Relaxed structures: I4/mcm Mo5Ge3(110) on P3121 GaAsO4(01-12)

2 cells of Mo5Ge3(110) on 1 of GaAsO4(01-12), with [001] along [2-1-10]; the film is strained by +2.5% and −0.5% in the plane and −0.6% along its normal. The learned potential PET-MAD placed the film on the substrate, for up to three pairs of terminations. DFT then relaxed up to 6 Å on each side of the interface, with the rest of the substrate held and the rest of the film rigid, and the same atoms of each slab alone.

The interface (18 As, 18 Ga, 24 Ge, 40 Mo and 72 O atoms), relaxed in r2SCAN+rVV10:
172
Lattice="4.9258 0 0 0 14.2574 0 0 0 48" pbc="T T F"
O 3.5 9.54 7.189
O 4.348 3.028 7.393
O 4.255 0.207 7.934
O 1.82 7.431 7.89
O 1.969 4.442 8.37
As 2.764 8.754 8.382
As 3.611 4.113 8.506
O 4.353 5.613 8.528
O 2.089 12.904 8.506
Ga 4.755 1.777 8.74
O 4.473 11.758 8.823
Ga 1.178 6.071 8.856
As 3.688 13.233 8.913
Ga 1.285 11.439 9.215
O 1.647 9.729 9.325
O 3.76 8.214 9.689
O 3.791 2.99 9.81
O 1.172 1.303 9.918
O 3.817 13.797 10.507
O 1.324 6.549 10.637
O 1.691 11.88 11.229
O 4.203 4.917 11.38
Ga 3.58 8.741 11.401
As 1.05 1.697 11.578
O 4.439 10.4 11.742
O 1.795 3.166 11.876
As 0.291 6.144 11.898
Ga 2.761 13.332 11.906
O 1.924 9.167 12.085
O 4.407 1.822 12.163
Ga 3.562 3.468 12.272
As 1.092 10.605 12.262
O 1.708 0.421 12.48
O 4.231 7.393 12.466
O 1.287 5.69 13.169
O 3.792 12.87 13.324
O 1.329 11.101 13.865
O 3.75 4.023 14.02
O 1.768 2.32 14.723
O 4.171 9.292 14.71
Ga 1.099 6.245 14.917
As 3.555 13.366 14.928
O 4.292 0.614 15.18
As 2.742 3.58 15.304
O 1.931 7.856 15.251
Ga 0.264 10.709 15.304
O 4.292 6.546 15.428
O 1.931 13.562 15.356
Ga 1.099 0.915 15.69
As 3.555 8.052 15.68
O 1.768 4.84 15.884
O 4.171 12.126 15.898
O 3.75 3.137 16.587
O 1.329 10.317 16.742
O 3.792 8.548 17.283
O 1.287 1.47 17.438
O 1.708 6.739 18.127
O 4.231 14.025 18.141
Ga 3.562 3.692 18.335
As 1.092 10.813 18.345
O 1.829 12.319 18.597
As 0.279 1.027 18.721
O 4.394 5.303 18.669
Ga 2.727 8.156 18.721
O 1.829 3.994 18.845
O 4.394 11.009 18.774
As 1.092 5.499 19.097
Ga 3.562 12.62 19.108
O 4.231 2.288 19.302
O 1.708 9.573 19.315
O 1.287 0.585 20.005
O 3.792 7.764 20.16
O 1.329 5.995 20.701
O 3.75 13.175 20.855
O 4.171 4.187 21.545
O 1.768 11.472 21.559
Ga 1.009 1.129 21.753
As 3.565 8.301 21.75
O 1.822 2.81 21.975
O 4.311 9.788 21.993
O 4.154 1.436 22.067
Ga 0.228 5.631 22.111
As 2.732 12.743 22.124
O 1.956 8.492 22.208
As 3.469 2.925 22.391
Ga 1.097 10.094 22.571
O 1.749 14.001 22.626
O 4.208 7.064 22.701
O 3.711 12.37 23.447
O 1.022 5.083 23.738
O 3.405 3.335 24.044
O 0.914 1.64 24.311
O 1.136 10.562 24.34
Ga 1.6 3.296 24.482
O 4.019 8.889 25.146
Ga 3.335 12.932 25.174
O 1.543 13.335 25.233
As 0.549 5.731 25.352
O 3.854 6.083 25.403
As 0.144 10.119 25.639
As 0.998 0.644 25.836
O 4.152 0.149 25.986
O 1.078 4.202 26.047
O 1.444 7.011 26.004
O 4.01 11.437 26.127
Ga 3.403 7.766 26.558
O 1.113 9.74 26.946
O 4.852 1.867 28.055
Ge 1.339 12.824 28.131
Mo 3.688 0.12 28.241
Ge 3.65 5.367 28.179
Mo 1.189 6.765 28.246
Mo 1.183 4.257 28.321
Mo 3.774 11.738 28.312
Mo 1.2 10.408 29.08
Mo 1.367 0.912 29.196
Mo 3.601 3.023 29.206
Mo 3.646 7.776 29.157
Ge 3.661 10.196 30.348
Ge 1.187 8.023 30.453
Mo 0.001 12.686 30.529
Mo 2.466 12.677 30.542
Ge 1.226 3.177 30.607
Mo 2.429 5.57 30.589
Mo 4.898 5.554 30.584
Ge 3.687 0.801 30.677
Mo 3.661 3.123 31.843
Mo 1.212 10.252 31.802
Mo 1.241 0.913 31.865
Mo 3.67 8.031 31.861
Mo 3.692 11.28 32.828
Ge 3.664 5.579 32.887
Mo 1.206 6.99 32.911
Ge 1.234 12.705 32.867
Mo 1.204 4.203 32.967
Mo 3.711 14.048 32.982
Ge 2.449 2.013 33.981
Ge 4.911 2.013 33.979
Ge 2.449 9.142 33.979
Ge 4.912 9.141 33.981
Mo 3.679 4.199 35.038
Mo 3.681 6.956 35.036
Mo 1.216 11.328 35.038
Mo 1.218 14.085 35.036
Ge 1.217 5.577 35.1
Ge 3.68 12.706 35.1
Mo 3.68 0.897 36.075
Mo 1.215 3.128 36.073
Mo 1.218 8.026 36.075
Mo 3.678 10.256 36.073
Ge 1.219 0.883 37.413
Ge 3.676 3.146 37.413
Mo 2.439 5.579 37.433
Mo 4.918 5.576 37.434
Ge 3.682 8.012 37.413
Ge 1.213 10.275 37.413
Mo 2.455 12.705 37.434
Mo 4.902 12.707 37.433
Mo 3.683 0.846 38.759
Mo 1.214 3.182 38.765
Mo 1.22 7.974 38.759
Mo 3.677 10.31 38.765
Mo 3.682 4.178 39.738
Mo 3.681 6.979 39.736
Mo 1.219 11.306 39.738
Mo 1.218 14.107 39.736
Ge 1.222 5.577 39.89
Ge 3.685 12.705 39.89
Ge 2.444 2.012 40.816
Ge 4.906 2.016 40.817
Ge 2.443 9.145 40.817
Ge 4.907 9.141 40.816

The strained slab of I4/mcm Mo5Ge3(110) alone (24 Ge and 40 Mo atoms), relaxed in r2SCAN+rVV10:
64
Lattice="4.9258 0 0 0 14.2574 0 0 0 25.92" pbc="T T F"
Ge 3.658 5.583 6.437
Ge 1.195 12.711 6.437
Mo 1.194 4.38 6.851
Mo 1.195 6.785 6.85
Mo 3.657 11.508 6.851
Mo 3.658 13.913 6.85
Mo 1.196 0.823 7.819
Mo 3.656 3.214 7.819
Mo 3.658 7.952 7.819
Mo 1.193 10.342 7.819
Ge 3.659 0.899 9.03
Ge 1.193 3.138 9.03
Mo 2.43 5.582 9.048
Mo 4.884 5.583 9.047
Ge 1.196 8.028 9.03
Ge 3.656 10.267 9.03
Mo 2.421 12.712 9.047
Mo 4.893 12.711 9.048
Mo 1.195 0.906 10.368
Mo 3.656 3.132 10.368
Mo 3.658 8.034 10.368
Mo 1.193 10.261 10.368
Mo 1.194 4.19 11.418
Ge 3.657 5.583 11.387
Mo 1.194 6.976 11.418
Mo 3.657 11.319 11.418
Ge 1.194 12.711 11.387
Mo 3.657 14.105 11.418
Ge 2.426 2.018 12.498
Ge 4.888 2.019 12.496
Ge 2.426 9.147 12.496
Ge 4.889 9.147 12.498
Mo 3.656 4.204 13.555
Ge 1.194 5.583 13.617
Mo 3.658 6.962 13.553
Mo 1.193 11.333 13.555
Ge 3.657 12.712 13.617
Mo 1.195 14.091 13.553
Mo 3.658 0.903 14.592
Mo 1.192 3.133 14.59
Mo 1.195 8.031 14.592
Mo 3.655 10.262 14.59
Ge 1.196 0.889 15.93
Ge 3.653 3.151 15.93
Mo 2.416 5.584 15.95
Ge 3.659 8.018 15.93
Ge 1.19 10.28 15.93
Mo 4.879 12.713 15.95
Mo 4.895 5.582 15.951
Mo 2.432 12.71 15.951
Mo 3.66 0.851 17.276
Mo 1.192 3.187 17.282
Mo 1.197 7.98 17.276
Mo 3.655 10.316 17.282
Mo 3.659 4.183 18.255
Mo 3.658 6.984 18.253
Mo 1.196 11.312 18.255
Mo 1.195 14.113 18.253
Ge 1.199 5.582 18.407
Ge 3.662 12.711 18.407
Ge 2.421 2.018 19.333
Ge 4.883 2.021 19.334
Ge 4.884 9.146 19.333
Ge 2.421 9.15 19.334

The interface (18 As, 18 Ga, 24 Ge, 40 Mo and 72 O atoms), relaxed in r2SCAN+rVV10:
172
Lattice="4.9258 0 0 0 14.2574 0 0 0 48" pbc="T T F"
O 3.5 9.54 6.882
O 4.348 3.028 7.086
O 4.255 0.207 7.626
O 1.82 7.431 7.583
O 1.969 4.442 8.062
As 2.764 8.754 8.074
As 3.611 4.113 8.198
O 4.353 5.613 8.221
O 2.089 12.904 8.198
Ga 4.755 1.777 8.433
Ga 1.178 6.071 8.548
O 4.473 11.758 8.516
As 3.688 13.233 8.606
Ga 1.285 11.439 8.907
O 1.647 9.729 9.017
O 3.76 8.214 9.382
O 3.791 2.99 9.503
O 1.172 1.303 9.61
O 3.817 13.797 10.2
O 1.324 6.549 10.329
O 1.691 11.88 10.921
O 4.203 4.917 11.073
Ga 3.58 8.741 11.094
As 1.05 1.697 11.27
O 4.439 10.4 11.434
O 1.795 3.166 11.568
As 0.291 6.144 11.591
Ga 2.761 13.332 11.598
O 1.924 9.167 11.778
O 4.407 1.822 11.856
Ga 3.562 3.468 11.965
As 1.092 10.605 11.954
O 1.708 0.421 12.172
O 4.231 7.393 12.159
O 1.287 5.69 12.862
O 3.792 12.87 13.016
O 1.329 11.101 13.558
O 3.75 4.023 13.712
O 1.768 2.32 14.415
O 4.171 9.292 14.402
Ga 1.099 6.245 14.61
As 3.555 13.366 14.62
O 4.292 0.614 14.872
O 1.931 7.856 14.944
As 2.742 3.58 14.996
Ga 0.264 10.709 14.996
O 1.931 13.562 15.048
O 4.292 6.546 15.12
Ga 1.099 0.915 15.382
As 3.555 8.052 15.372
O 1.768 4.84 15.576
O 4.171 12.126 15.59
O 3.75 3.137 16.28
O 1.329 10.317 16.434
O 3.792 8.548 16.976
O 1.287 1.47 17.13
O 1.708 6.739 17.82
O 4.231 14.025 17.833
Ga 3.562 3.692 18.027
As 1.092 10.813 18.038
O 1.829 12.319 18.29
As 0.279 1.027 18.414
O 4.394 5.303 18.361
Ga 2.727 8.156 18.414
O 1.829 3.994 18.538
O 4.394 11.009 18.466
As 1.092 5.499 18.79
Ga 3.562 12.62 18.8
O 4.231 2.288 18.994
O 1.708 9.573 19.008
O 1.287 0.585 19.697
O 3.792 7.764 19.852
O 1.329 5.995 20.393
O 3.75 13.175 20.548
O 4.171 4.187 21.238
O 1.768 11.472 21.251
Ga 1.117 1.155 21.442
As 3.537 8.209 21.455
O 4.255 9.712 21.718
As 2.737 12.715 21.809
O 4.316 1.486 21.942
O 1.947 2.737 21.901
Ga 0.302 5.586 21.872
O 1.912 8.418 21.852
Ga 1.077 10.024 22.108
As 3.579 2.972 22.262
O 4.166 6.99 22.417
O 1.839 14.016 22.405
O 3.743 12.186 23.044
O 1.344 5.305 23.362
O 1.192 10.787 23.755
O 3.842 3.476 23.851
O 4.903 0.232 24.491
Ga 3.912 12.949 24.67
As 1.297 5.983 24.918
O 2.151 7.426 24.989
O 4.445 9.015 25.054
As 0.501 10.345 25.207
O 1.886 1.932 25.366
As 1.278 0.4 25.542
O 4.66 6.165 25.512
O 2.344 13.368 25.477
Ga 3.145 3.355 25.562
O 4.623 11.714 25.839
O 2.069 4.853 25.97
Ga 3.627 7.686 26.148
O 1.901 10.136 26.136
O 0.53 0.063 27.063
Ge 4.363 3.26 27.683
Ge 2.017 10.366 27.921
Mo 2.994 5.441 28.646
Ge 0.641 6.879 28.584
Mo 0.594 12.785 28.716
Ge 3.068 14.073 28.708
Mo 0.615 1.185 28.802
Mo 3.14 8.112 28.79
Mo 0.688 4.441 29.625
Mo 2.982 2.228 29.711
Mo 0.537 9.287 29.71
Mo 3.222 11.685 29.695
Ge 3.105 4.497 31.018
Mo 1.859 6.884 31.029
Mo 4.331 6.88 31.034
Ge 3.052 9.34 31.04
Ge 0.671 11.617 31.025
Ge 0.587 2.243 31.1
Mo 1.848 14.051 31.074
Mo 4.335 14.06 31.061
Mo 3.067 2.232 32.382
Mo 0.641 4.475 32.359
Mo 0.599 9.348 32.36
Mo 3.123 11.585 32.364
Mo 0.629 1.151 33.434
Mo 3.088 5.52 33.433
Ge 0.627 6.9 33.37
Mo 3.092 8.28 33.434
Mo 0.625 12.649 33.433
Ge 3.09 14.028 33.37
Ge 1.859 3.336 34.492
Ge 4.321 3.335 34.49
Ge 1.858 10.464 34.49
Ge 4.322 10.464 34.492
Mo 3.089 1.15 35.549
Mo 0.628 5.521 35.547
Mo 0.626 8.278 35.549
Mo 3.091 12.649 35.547
Ge 3.09 6.9 35.611
Ge 0.627 14.028 35.611
Mo 0.612 2.22 36.593
Mo 3.103 4.452 36.596
Mo 3.075 9.348 36.593
Mo 0.64 11.581 36.596
Ge 3.042 2.207 37.907
Ge 0.672 4.461 37.906
Ge 0.579 9.336 37.907
Ge 3.134 11.589 37.906
Mo 1.866 6.887 37.955
Mo 4.31 6.915 37.956
Mo 1.847 14.044 37.956
Mo 4.329 14.016 37.955
Mo 0.501 2.176 39.281
Mo 3.213 4.494 39.27
Mo 2.964 9.305 39.281
Mo 0.751 11.622 39.27
Mo 3.074 1.157 40.188
Mo 0.657 5.507 40.187
Mo 0.611 8.286 40.188
Mo 3.12 12.636 40.187
Ge 3.097 6.9 40.437
Ge 0.634 14.028 40.437
Ge 1.861 3.334 41.143
Ge 4.324 10.463 41.143

The strained slab of I4/mcm Mo5Ge3(110) alone (24 Ge and 40 Mo atoms), relaxed in r2SCAN+rVV10:
64
Lattice="4.9258 0 0 0 14.2574 0 0 0 26.88" pbc="T T F"
Ge 4.281 3.433 6.782
Ge 1.818 10.561 6.782
Ge 0.588 6.997 7.471
Ge 3.051 14.125 7.471
Mo 0.552 1.248 7.758
Mo 3.085 5.617 7.758
Mo 3.015 8.378 7.758
Mo 0.622 12.745 7.758
Mo 2.92 2.314 8.68
Mo 0.717 4.551 8.679
Mo 0.458 9.442 8.68
Mo 3.18 11.679 8.679
Ge 0.55 2.283 10.027
Ge 3.088 4.581 10.027
Mo 1.806 7.019 9.972
Mo 4.296 6.974 9.971
Ge 3.013 9.412 10.027
Ge 0.625 11.71 10.027
Mo 1.833 14.103 9.971
Mo 4.269 14.147 9.972
Mo 3.025 2.313 11.318
Mo 0.612 4.551 11.317
Mo 0.562 9.442 11.318
Mo 3.075 11.68 11.317
Ge 0.588 6.997 12.32
Ge 3.051 14.125 12.32
Mo 0.589 1.248 12.383
Mo 3.048 5.617 12.383
Mo 3.052 8.377 12.383
Mo 0.586 12.745 12.383
Ge 1.819 3.433 13.442
Ge 4.282 3.432 13.44
Ge 1.819 10.561 13.44
Ge 4.282 10.561 13.442
Mo 3.049 1.247 14.499
Mo 0.588 5.618 14.497
Mo 0.586 8.375 14.499
Mo 3.051 12.746 14.497
Ge 3.05 6.997 14.561
Ge 0.587 14.125 14.561
Mo 0.573 2.316 15.543
Mo 3.063 4.549 15.546
Mo 3.035 9.445 15.543
Mo 0.6 11.677 15.546
Ge 3.002 2.304 16.857
Ge 0.632 4.558 16.856
Mo 1.826 6.984 16.905
Mo 4.27 7.012 16.906
Ge 0.539 9.433 16.857
Ge 3.095 11.686 16.856
Mo 1.807 14.141 16.906
Mo 4.289 14.113 16.905
Mo 0.461 2.273 18.231
Mo 3.174 4.59 18.221
Mo 2.924 9.402 18.231
Mo 0.711 11.719 18.221
Mo 3.034 1.254 19.138
Mo 0.618 5.604 19.137
Mo 0.571 8.383 19.138
Mo 3.081 12.733 19.137
Ge 3.057 6.996 19.387
Ge 0.594 14.125 19.387
Ge 1.821 3.431 20.093
Ge 4.284 10.559 20.093

The interface (18 As, 18 Ga, 24 Ge, 40 Mo and 72 O atoms), relaxed in r2SCAN+rVV10:
172
Lattice="4.9258 0 0 0 14.2574 0 0 0 48" pbc="T T F"
O 3.5 9.54 7.063
O 4.348 3.028 7.267
O 4.255 0.207 7.807
O 1.82 7.431 7.764
O 1.969 4.442 8.243
As 2.764 8.754 8.255
As 3.611 4.113 8.379
O 4.353 5.613 8.402
O 2.089 12.904 8.38
Ga 4.755 1.777 8.614
Ga 1.178 6.071 8.729
O 4.473 11.758 8.697
As 3.688 13.233 8.787
Ga 1.285 11.439 9.089
O 1.647 9.729 9.198
O 3.76 8.214 9.563
O 3.791 2.99 9.684
O 1.172 1.303 9.791
O 3.817 13.797 10.381
O 1.324 6.549 10.51
O 1.691 11.88 11.102
O 4.203 4.917 11.254
Ga 3.58 8.741 11.275
As 1.05 1.697 11.451
O 4.439 10.4 11.615
O 1.795 3.166 11.75
As 0.291 6.144 11.772
Ga 2.761 13.332 11.779
O 4.407 1.822 12.037
O 1.924 9.167 11.959
Ga 3.562 3.468 12.146
As 1.092 10.605 12.136
O 4.231 7.393 12.34
O 1.708 0.421 12.354
O 1.287 5.69 13.043
O 3.792 12.87 13.198
O 1.329 11.101 13.739
O 3.75 4.023 13.894
O 1.768 2.32 14.597
O 4.171 9.292 14.583
Ga 1.099 6.245 14.791
As 3.555 13.366 14.801
O 4.292 0.614 15.053
O 1.931 7.856 15.125
As 2.742 3.58 15.177
Ga 0.264 10.709 15.177
O 1.931 13.562 15.23
O 4.292 6.546 15.301
Ga 1.099 0.915 15.564
As 3.555 8.052 15.553
O 1.768 4.84 15.758
O 4.171 12.126 15.771
O 3.75 3.137 16.461
O 1.329 10.317 16.615
O 3.792 8.548 17.157
O 1.287 1.47 17.311
O 1.708 6.739 18.001
O 4.231 14.025 18.015
Ga 3.562 3.692 18.209
As 1.092 10.813 18.219
O 4.394 5.303 18.543
O 1.829 12.319 18.471
As 0.279 1.027 18.595
Ga 2.727 8.156 18.595
O 4.394 11.009 18.648
O 1.829 3.994 18.719
As 1.092 5.499 18.971
Ga 3.562 12.62 18.982
O 4.231 2.288 19.175
O 1.708 9.573 19.189
O 1.287 0.585 19.879
O 3.792 7.764 20.033
O 1.329 5.995 20.575
O 3.75 13.175 20.729
O 4.171 4.187 21.419
O 1.768 11.472 21.432
Ga 1.146 1.141 21.633
As 3.509 8.221 21.628
O 4.228 9.723 21.919
Ga 0.263 5.622 22.025
O 1.876 8.419 21.97
As 2.75 12.711 21.997
O 4.341 1.462 22.116
O 1.975 2.716 22.112
Ga 1.06 10.024 22.29
As 3.614 2.952 22.437
O 4.116 7.002 22.598
O 1.834 13.993 22.605
O 3.78 12.207 23.223
O 1.369 5.424 23.457
O 3.945 3.433 24.022
O 1.324 10.511 24.024
O 4.893 0.147 24.909
Ga 3.879 12.868 24.906
As 1.228 5.848 25.088
O 4.453 8.798 25.331
O 2.084 7.251 25.435
As 0.525 10.128 25.44
O 2.123 1.684 25.518
Ga 3.221 3.241 25.706
O 4.578 5.989 25.675
O 2.292 13.154 25.759
As 1.333 0.274 25.89
O 1.852 4.496 25.912
O 4.56 11.504 25.917
Ga 3.644 7.481 26.482
O 1.815 9.987 26.546
O 0.669 0.15 27.476
Ge 4.304 3.492 27.977
Ge 1.86 10.675 28.269
Ge 1.857 3.631 28.362
Ge 4.336 10.711 28.419
Ge 0.757 7.116 29.122
Ge 3.154 0.026 29.23
Mo 0.662 1.37 29.213
Mo 3.193 5.806 29.215
Mo 3.217 8.351 29.2
Mo 0.707 13.003 29.221
Mo 3.201 2.397 30.243
Mo 0.618 4.728 30.286
Mo 0.756 9.484 30.302
Mo 3.102 11.926 30.292
Mo 1.9 0.032 31.602
Mo 4.393 0.019 31.596
Ge 0.702 2.425 31.608
Ge 3.117 4.729 31.581
Mo 1.929 7.128 31.573
Mo 4.391 7.145 31.565
Ge 3.182 9.54 31.582
Ge 0.662 11.862 31.597
Mo 3.158 2.485 32.93
Mo 0.669 4.686 32.907
Mo 0.702 9.609 32.942
Mo 3.135 11.813 32.926
Ge 3.149 0.021 33.918
Ge 0.686 7.15 33.918
Mo 0.684 1.401 33.981
Mo 3.15 5.769 33.981
Mo 3.147 8.529 33.981
Mo 0.688 12.898 33.981
Ge 1.917 3.585 35.038
Ge 4.381 3.585 35.04
Ge 1.918 10.714 35.04
Ge 4.38 10.714 35.038
Ge 0.685 0.021 36.137
Mo 3.15 1.394 36.108
Mo 0.685 5.776 36.109
Ge 3.148 7.15 36.137
Mo 0.687 8.522 36.108
Mo 3.148 12.905 36.109
Mo 0.688 2.45 37.152
Mo 3.145 4.721 37.152
Mo 3.151 9.578 37.152
Mo 0.682 11.85 37.152
Mo 1.91 0.022 38.486
Mo 4.383 0.02 38.486
Ge 3.15 2.488 38.487
Ge 0.679 4.685 38.487
Mo 1.92 7.149 38.486
Mo 4.373 7.15 38.486
Ge 0.688 9.617 38.487
Ge 3.142 11.813 38.487
Mo 0.691 2.351 39.751
Mo 3.147 4.823 39.756
Mo 3.154 9.479 39.751
Mo 0.684 11.952 39.756
Mo 3.155 1.224 40.655
Mo 0.688 5.945 40.656
Mo 0.692 8.352 40.655
Mo 3.151 13.074 40.656
Ge 0.693 0.02 40.948
Ge 3.156 7.149 40.948

The strained slab of I4/mcm Mo5Ge3(110) alone (24 Ge and 40 Mo atoms), relaxed in r2SCAN+rVV10:
64
Lattice="4.9258 0 0 0 14.2574 0 0 0 25.92" pbc="T T F"
Ge 1.883 3.59 6.623
Ge 4.346 3.591 6.625
Ge 1.883 10.72 6.625
Ge 4.346 10.718 6.623
Ge 3.116 0.026 7.455
Ge 0.653 7.155 7.455
Mo 0.654 1.361 7.682
Mo 3.116 5.819 7.682
Mo 3.117 8.49 7.682
Mo 0.653 12.948 7.682
Mo 3.116 2.424 8.689
Mo 0.653 4.757 8.688
Mo 0.653 9.552 8.689
Mo 3.116 11.886 8.688
Mo 1.896 0.025 9.958
Mo 4.337 0.026 9.958
Ge 0.653 2.435 9.99
Ge 3.115 4.746 9.99
Mo 1.874 7.155 9.958
Mo 4.359 7.154 9.958
Ge 3.116 9.563 9.99
Ge 0.652 11.875 9.99
Mo 3.116 2.489 11.315
Mo 0.653 4.691 11.315
Mo 0.653 9.618 11.315
Mo 3.116 11.82 11.315
Ge 3.116 0.026 12.304
Ge 0.653 7.155 12.304
Mo 0.651 1.406 12.368
Mo 3.117 5.774 12.368
Mo 3.114 8.534 12.368
Mo 0.654 12.903 12.368
Ge 1.884 3.59 13.425
Ge 4.348 3.59 13.426
Ge 1.885 10.718 13.426
Ge 4.347 10.719 13.425
Ge 0.652 0.026 14.524
Mo 3.117 1.399 14.495
Mo 0.652 5.781 14.496
Ge 3.115 7.155 14.524
Mo 0.654 8.527 14.495
Mo 3.115 12.91 14.496
Mo 0.655 2.454 15.539
Mo 3.112 4.726 15.538
Mo 3.118 9.583 15.539
Mo 0.649 11.854 15.538
Mo 1.877 0.027 16.873
Mo 4.349 0.025 16.872
Ge 3.117 2.493 16.874
Ge 0.646 4.69 16.873
Mo 1.887 7.153 16.872
Mo 4.34 7.155 16.873
Ge 0.654 9.622 16.874
Ge 3.109 11.818 16.873
Mo 0.658 2.356 18.138
Mo 3.114 4.828 18.142
Mo 3.121 9.484 18.138
Mo 0.651 11.957 18.142
Mo 3.122 1.229 19.042
Mo 0.655 5.95 19.043
Mo 0.659 8.357 19.042
Mo 3.118 13.079 19.043
Ge 0.66 0.025 19.334
Ge 3.123 7.154 19.334
